Relaxed structures: P-3m1 Sb2Te(0001) on F-43m InAs(111)A

4 cells of Sb2Te(0001) on 4 of InAs(111)A, with [2-1-10] along [10-1]; the film is strained by −0.3% and −0.3% in the plane and +0.6% along its normal. The learned potential PET-MAD placed the film on the substrate, for up to three pairs of terminations. DFT then relaxed up to 6 Å on each side of the interface, with the rest of the substrate held and the rest of the film rigid, and the same atoms of each slab alone.

The strained slab of P-3m1 Sb2Te(0001) alone (24 Sb and 12 Te atoms), relaxed in r2SCAN+rVV10:
36
Lattice="8.6093 0 0 -4.3047 7.4559 0 0 0 28.8" pbc="T T F"
Sb 3.464 0.194 6.747
Sb 7.768 0.194 6.745
Sb 1.311 3.922 6.744
Sb 5.616 3.922 6.747
Sb -0.837 2.677 8.273
Sb 3.465 2.678 8.273
Sb -2.991 6.407 8.274
Sb 1.315 6.405 8.273
Sb 1.356 1.408 10.627
Sb 5.661 1.408 10.627
Sb -0.796 5.136 10.627
Sb 3.509 5.136 10.627
Sb 3.512 0.163 12.149
Sb 7.816 0.163 12.149
Sb 1.359 3.891 12.149
Sb 5.664 3.891 12.149
Te -0.793 2.649 14.726
Te 3.512 2.649 14.726
Te -2.945 6.377 14.726
Te 1.36 6.377 14.726
Sb 1.36 1.406 16.423
Sb 5.664 1.406 16.423
Sb -0.793 5.134 16.423
Sb 3.512 5.134 16.423
Te 3.511 0.165 18.349
Te 7.815 0.165 18.349
Te 1.358 3.893 18.349
Te 5.663 3.893 18.349
Sb -0.794 2.655 20.317
Sb 3.51 2.655 20.317
Sb -2.947 6.383 20.317
Sb 1.358 6.383 20.317
Te 1.359 1.407 22
Te 5.663 1.407 22
Te -0.794 5.135 22
Te 3.511 5.135 22

The interface (28 As, 28 In, 24 Sb and 12 Te atoms), relaxed in r2SCAN+rVV10:
92
Lattice="8.6093 0 0 -4.3047 7.4559 0 0 0 53.76" pbc="T T F"
As 4.307 2.415 6.756
As -2.089 6.244 6.755
As 2.097 6.245 6.755
In 2.574 3.971 7.932
In 6.053 3.959 7.924
In 4.309 6.977 7.923
In 0.003 7.455 7.921
As 0 0.017 10.515
As -2.137 3.715 10.52
As 2.136 3.714 10.522
As 0 7.451 10.55
In 2.167 1.229 11.404
In 6.443 1.23 11.404
In -0.002 4.984 11.405
In 4.304 4.97 11.414
As 2.152 1.243 14.04
As 6.457 1.243 14.04
As 0 4.971 14.04
As 4.305 4.971 14.04
In 0 2.485 14.918
In 4.305 2.485 14.918
In -2.152 6.213 14.918
In 2.152 6.213 14.918
As 0 2.485 17.554
As 4.305 2.485 17.554
As -2.152 6.213 17.554
As 2.152 6.213 17.554
In 0 0 18.433
In 4.305 0 18.433
In -2.152 3.728 18.433
In 2.152 3.728 18.433
As 0 0 21.069
As 4.305 0 21.069
As -2.152 3.728 21.069
As 2.152 3.728 21.069
In 2.152 1.243 21.948
In 6.457 1.243 21.948
In 0 4.971 21.948
In 4.305 4.971 21.948
As 2.152 1.243 24.584
As 6.457 1.243 24.584
As 0 4.971 24.584
As 4.305 4.971 24.584
In -0.009 2.482 25.416
In 4.317 2.48 25.414
In -2.154 6.214 25.486
In 2.148 6.217 25.497
As 4.596 2.454 28.022
As 0.111 2.552 28.027
As 2.137 6.202 28.178
As -2.196 6.286 28.157
In 2.435 3.655 28.808
In 4.271 0.044 29.046
In -0.054 0.109 28.993
In -1.964 3.822 29.092
As 1.815 2.497 31.096
Sb 0.171 4.468 31.437
Sb 7.847 0.356 31.873
Sb 5.343 3.976 31.859
Sb 3.733 0.242 31.988
Sb 3.254 2.714 33.33
Sb 1.516 6.24 33.332
Sb -2.929 6.493 33.31
Sb -1.102 2.896 33.42
Sb 1.337 1.407 35.707
Sb 5.63 1.375 35.714
Sb -0.796 5.133 35.727
Sb 3.52 5.148 35.742
Sb 3.506 0.16 37.262
Sb 7.81 0.16 37.262
Sb 1.353 3.888 37.262
Sb 5.658 3.888 37.262
Te -0.799 2.645 39.839
Te 3.506 2.645 39.839
Te -2.951 6.373 39.839
Te 1.354 6.373 39.839
Sb 1.354 1.402 41.537
Sb 5.659 1.402 41.537
Sb -0.798 5.13 41.537
Sb 3.506 5.13 41.537
Te 3.505 0.161 43.462
Te 7.809 0.161 43.462
Te 1.352 3.889 43.462
Te 5.657 3.889 43.462
Sb -0.8 2.651 45.43
Sb 3.505 2.651 45.43
Sb -2.952 6.379 45.43
Sb 1.352 6.379 45.43
Te 1.353 1.403 47.113
Te 5.658 1.403 47.113
Te -0.799 5.131 47.113
Te 3.505 5.131 47.113

The interface (28 As, 28 In, 24 Sb and 12 Te atoms), relaxed in r2SCAN+rVV10:
92
Lattice="8.6093 0 0 -4.3047 7.4559 0 0 0 53.76" pbc="T T F"
As 4.307 2.415 6.677
As -2.089 6.244 6.676
As 2.097 6.245 6.676
In 6.053 3.959 7.845
In 4.309 6.977 7.844
In 0.003 7.455 7.841
In 2.574 3.971 7.853
As 0 0.017 10.436
As -2.137 3.715 10.441
As 2.136 3.714 10.442
As 0 7.451 10.471
In 2.167 1.229 11.325
In 6.443 1.23 11.325
In -0.002 4.984 11.325
In 4.304 4.97 11.335
As 2.152 1.243 13.96
As 6.457 1.243 13.96
As 0 4.971 13.96
As 4.305 4.971 13.96
In 0 2.485 14.839
In 4.305 2.485 14.839
In -2.152 6.213 14.839
In 2.152 6.213 14.839
As 0 2.485 17.475
As 4.305 2.485 17.475
As -2.152 6.213 17.475
As 2.152 6.213 17.475
In 0 0 18.354
In 4.305 0 18.354
In -2.152 3.728 18.354
In 2.152 3.728 18.354
As 0 0 20.99
As 4.305 0 20.99
As -2.152 3.728 20.99
As 2.152 3.728 20.99
In 2.152 1.243 21.869
In 6.457 1.243 21.869
In 0 4.971 21.869
In 4.305 4.971 21.869
As 2.152 1.243 24.505
As 6.457 1.243 24.505
As 0 4.971 24.505
As 4.305 4.971 24.505
In -2.152 6.201 25.28
In -0.008 2.496 25.396
In 4.314 2.496 25.4
In 2.153 6.218 25.466
As -2.149 6.05 27.869
As -0.16 2.684 28.038
As 4.433 2.671 28.047
As 2.155 6.319 28.195
In 4.139 0.148 28.585
In 0.169 0.158 28.58
In 2.138 3.722 28.771
In -2.175 3.873 29.598
Te 2.161 0.484 30.883
As 2.135 2.959 31.508
Te 6.466 1.586 31.753
Te -0.04 5.384 31.927
Te 4.402 5.371 31.933
Sb 0.063 2.934 33.381
Sb 4.223 2.925 33.381
Sb -2.136 6.533 33.691
Sb 2.155 6.68 33.65
Te -2.151 4.092 35.439
Te 2.155 4.055 35.519
Te 4.35 0.347 35.612
Te -0.01 0.359 35.57
Sb 2.172 1.597 37.498
Sb 6.476 1.597 37.498
Sb 0.02 5.325 37.498
Sb 4.324 5.325 37.498
Te 0.019 2.84 39.195
Te 4.324 2.84 39.195
Te -2.133 6.568 39.195
Te 2.172 6.568 39.195
Sb 0.019 0.355 41.772
Sb 4.324 0.355 41.772
Sb -2.133 4.083 41.772
Sb 2.172 4.083 41.772
Sb 2.168 1.595 43.291
Sb 6.473 1.595 43.291
Sb 0.016 5.322 43.291
Sb 4.321 5.322 43.291
Sb 0.025 2.848 45.595
Sb 4.329 2.848 45.595
Sb -2.128 6.576 45.595
Sb 2.177 6.576 45.595
Sb 0.023 0.358 47.117
Sb 4.328 0.358 47.117
Sb -2.129 4.085 47.117
Sb 2.176 4.085 47.117

The strained slab of P-3m1 Sb2Te(0001) alone (24 Sb and 12 Te atoms), relaxed in r2SCAN+rVV10:
36
Lattice="8.6093 0 0 -4.3047 7.4559 0 0 0 28.8" pbc="T T F"
Te 2.175 1.727 6.774
Te 6.479 1.727 6.774
Te 0.023 5.455 6.774
Te 4.327 5.455 6.774
Sb -0.008 2.987 8.45
Sb 4.297 2.987 8.45
Sb -2.16 6.715 8.45
Sb 2.145 6.715 8.45
Te 0.021 0.485 10.418
Te 4.325 0.485 10.418
Te -2.132 4.213 10.418
Te 2.173 4.213 10.418
Sb 2.159 1.734 12.379
Sb 6.463 1.734 12.379
Sb 0.006 5.462 12.379
Sb 4.311 5.462 12.379
Te 0.006 2.977 14.076
Te 4.311 2.977 14.076
Te -2.146 6.705 14.076
Te 2.159 6.705 14.076
Sb 0.007 0.492 16.653
Sb 4.311 0.492 16.653
Sb -2.146 4.22 16.653
Sb 2.159 4.22 16.653
Sb 2.155 1.731 18.172
Sb 6.46 1.731 18.172
Sb 0.003 5.459 18.172
Sb 4.308 5.459 18.172
Sb 0.012 2.985 20.476
Sb 4.316 2.985 20.476
Sb -2.141 6.713 20.476
Sb 2.164 6.713 20.476
Sb 0.011 0.494 21.998
Sb 4.315 0.494 21.998
Sb -2.142 4.222 21.998
Sb 2.163 4.222 21.998
